Relaxed structures: CaPtPb2O6

Hydrostatic pressure was applied to CaPtPb2O6. The atoms and the lattice relaxed at each pressure.

CaPtPb2O6 (Cmmm), relaxed in mBEEF (VASP):
{"group": "Cmmm", "cell": {"a": 7.576, "b": 10.732, "c": 3.517}, "sites": [["Ca", "2a", 0, 0, 0], ["O", "4j", 0, 0.1516, 0.5], ["O", "8p", 0.1944, 0.3767, 0], ["Pb", "4f", 0.25, 0.25, 0.5], ["Pt", "2b", 0, 0.5, 0]]}

CaPtPb2O6 (Cmmm), relaxed in r2SCAN+SOC (our DFT code):
{"group": "Cmmm", "cell": {"a": 7.577, "b": 10.71, "c": 3.471}, "sites": [["Ca", "2a", 0, 0, 0], ["O", "4j", 0, 0.1514, 0.5], ["O", "8p", 0.1967, 0.3763, 0], ["Pb", "4f", 0.25, 0.25, 0.5], ["Pt", "2b", 0, 0.5, 0]]}

CaPtPb2O6 (Cmmm), relaxed in optB88-vdW (SIESTA):
{"group": "Cmmm", "cell": {"a": 7.63, "b": 10.902, "c": 3.617}, "sites": [["Ca", "2a", 0, 0, 0], ["O", "4j", 0, 0.1428, 0.5], ["O", "8p", 0.1944, 0.3785, 0], ["Pb", "4f", 0.25, 0.25, 0.5], ["Pt", "2b", 0, 0.5, 0]]}

CaPtPb2O6 (Cmmm), at 2.5 GPa, relaxed in r2SCAN (our DFT code):
{"group": "Cmmm", "cell": {"a": 7.53, "b": 10.636, "c": 3.459}, "sites": [["Ca", "2a", 0, 0, 0], ["O", "4j", 0, 0.151, 0.5], ["O", "8p", 0.1975, 0.3763, 0], ["Pb", "4f", 0.25, 0.25, 0.5], ["Pt", "2b", 0, 0.5, 0]]}

CaPtPb2O6 (Cmmm), at 2.5 GPa, relaxed in PBEsol (our DFT code):
{"group": "Cmmm", "cell": {"a": 7.499, "b": 10.634, "c": 3.475}, "sites": [["Ca", "2a", 0, 0, 0], ["O", "4j", 0, 0.1481, 0.5], ["O", "8p", 0.1964, 0.3774, 0], ["Pb", "4f", 0.25, 0.25, 0.5], ["Pt", "2b", 0, 0.5, 0]]}

CaPtPb2O6 (Cmmm), at 2.5 GPa, relaxed in mBEEF (VASP):
{"group": "Cmmm", "cell": {"a": 7.534, "b": 10.678, "c": 3.485}, "sites": [["Ca", "2a", 0, 0, 0], ["O", "4j", 0, 0.1518, 0.5], ["O", "8p", 0.1956, 0.3768, 0], ["Pb", "4f", 0.25, 0.25, 0.5], ["Pt", "2b", 0, 0.5, 0]]}

CaPtPb2O6 (Cmmm), at 2.5 GPa, relaxed in r2SCAN+SOC (our DFT code):
{"group": "Cmmm", "cell": {"a": 7.537, "b": 10.656, "c": 3.444}, "sites": [["Ca", "2a", 0, 0, 0], ["O", "4j", 0, 0.1515, 0.5], ["O", "8p", 0.1977, 0.3765, 0], ["Pb", "4f", 0.25, 0.25, 0.5], ["Pt", "2b", 0, 0.5, 0]]}

CaPtPb2O6 (Cmmm), at 2.5 GPa, relaxed in HSE06 (our DFT code):
{"group": "Cmmm", "cell": {"a": 7.513, "b": 10.569, "c": 3.422}, "sites": [["Ca", "2a", 0, 0, 0], ["O", "4j", 0, 0.1538, 0.5], ["O", "8p", 0.1977, 0.3746, 0], ["Pb", "4f", 0.25, 0.25, 0.5], ["Pt", "2b", 0, 0.5, 0]]}

CaPtPb2O6 (Cmmm), at 5 GPa, relaxed in r2SCAN (our DFT code):
{"group": "Cmmm", "cell": {"a": 7.497, "b": 10.586, "c": 3.432}, "sites": [["Ca", "2a", 0, 0, 0], ["O", "4j", 0, 0.1512, 0.5], ["O", "8p", 0.1986, 0.3765, 0], ["Pb", "4f", 0.25, 0.25, 0.5], ["Pt", "2b", 0, 0.5, 0]]}

CaPtPb2O6 (Cmmm), at 5 GPa, relaxed in PBEsol (our DFT code):
{"group": "Cmmm", "cell": {"a": 7.466, "b": 10.585, "c": 3.444}, "sites": [["Ca", "2a", 0, 0, 0], ["O", "4j", 0, 0.1484, 0.5], ["O", "8p", 0.1977, 0.3777, 0], ["Pb", "4f", 0.25, 0.25, 0.5], ["Pt", "2b", 0, 0.5, 0]]}

CaPtPb2O6 (Cmmm), at 5 GPa, relaxed in mBEEF (VASP):
{"group": "Cmmm", "cell": {"a": 7.5, "b": 10.625, "c": 3.455}, "sites": [["Ca", "2a", 0, 0, 0], ["O", "4j", 0, 0.1521, 0.5], ["O", "8p", 0.1966, 0.3769, 0], ["Pb", "4f", 0.25, 0.25, 0.5], ["Pt", "2b", 0, 0.5, 0]]}

CaPtPb2O6 (Cmmm), at 5 GPa, relaxed in r2SCAN+SOC (our DFT code):
{"group": "Cmmm", "cell": {"a": 7.498, "b": 10.604, "c": 3.424}, "sites": [["Ca", "2a", 0, 0, 0], ["O", "4j", 0, 0.1515, 0.5], ["O", "8p", 0.1985, 0.3766, 0], ["Pb", "4f", 0.25, 0.25, 0.5], ["Pt", "2b", 0, 0.5, 0]]}

CaPtPb2O6 (Cmmm), at 5 GPa, relaxed in HSE06 (our DFT code):
{"group": "Cmmm", "cell": {"a": 7.481, "b": 10.52, "c": 3.4}, "sites": [["Ca", "2a", 0, 0, 0], ["O", "4j", 0, 0.1539, 0.5], ["O", "8p", 0.1986, 0.3749, 0], ["Pb", "4f", 0.25, 0.25, 0.5], ["Pt", "2b", 0, 0.5, 0]]}

CaPtPb2O6 (Cmmm), at 7.5 GPa, relaxed in r2SCAN (our DFT code):
{"group": "Cmmm", "cell": {"a": 7.466, "b": 10.539, "c": 3.408}, "sites": [["Ca", "2a", 0, 0, 0], ["O", "4j", 0, 0.1514, 0.5], ["O", "8p", 0.1996, 0.3768, 0], ["Pb", "4f", 0.25, 0.25, 0.5], ["Pt", "2b", 0, 0.5, 0]]}

CaPtPb2O6 (Cmmm), at 7.5 GPa, relaxed in PBEsol (our DFT code):
{"group": "Cmmm", "cell": {"a": 7.435, "b": 10.539, "c": 3.415}, "sites": [["Ca", "2a", 0, 0, 0], ["O", "4j", 0, 0.1487, 0.5], ["O", "8p", 0.1989, 0.378, 0], ["Pb", "4f", 0.25, 0.25, 0.5], ["Pt", "2b", 0, 0.5, 0]]}

CaPtPb2O6 (Cmmm), at 7.5 GPa, relaxed in mBEEF (VASP):
{"group": "Cmmm", "cell": {"a": 7.468, "b": 10.576, "c": 3.429}, "sites": [["Ca", "2a", 0, 0, 0], ["O", "4j", 0, 0.1524, 0.5], ["O", "8p", 0.1976, 0.377, 0], ["Pb", "4f", 0.25, 0.25, 0.5], ["Pt", "2b", 0, 0.5, 0]]}

CaPtPb2O6 (Cmmm), at 7.5 GPa, relaxed in r2SCAN+SOC (our DFT code):
{"group": "Cmmm", "cell": {"a": 7.465, "b": 10.555, "c": 3.402}, "sites": [["Ca", "2a", 0, 0, 0], ["O", "4j", 0, 0.1515, 0.5], ["O", "8p", 0.1994, 0.3768, 0], ["Pb", "4f", 0.25, 0.25, 0.5], ["Pt", "2b", 0, 0.5, 0]]}

CaPtPb2O6 (Cmmm), at 7.5 GPa, relaxed in HSE06 (our DFT code):
{"group": "Cmmm", "cell": {"a": 7.452, "b": 10.475, "c": 3.38}, "sites": [["Ca", "2a", 0, 0, 0], ["O", "4j", 0, 0.1539, 0.5], ["O", "8p", 0.1994, 0.3752, 0], ["Pb", "4f", 0.25, 0.25, 0.5], ["Pt", "2b", 0, 0.5, 0]]}

CaPtPb2O6 (Cmmm), at 7.5 GPa, relaxed in optB88-vdW (SIESTA):
{"group": "Cmmm", "cell": {"a": 7.512, "b": 10.737, "c": 3.499}, "sites": [["Ca", "2a", 0, 0, 0], ["O", "4j", 0, 0.1444, 0.5], ["O", "8p", 0.1989, 0.3792, 0], ["Pb", "4f", 0.25, 0.25, 0.5], ["Pt", "2b", 0, 0.5, 0]]}
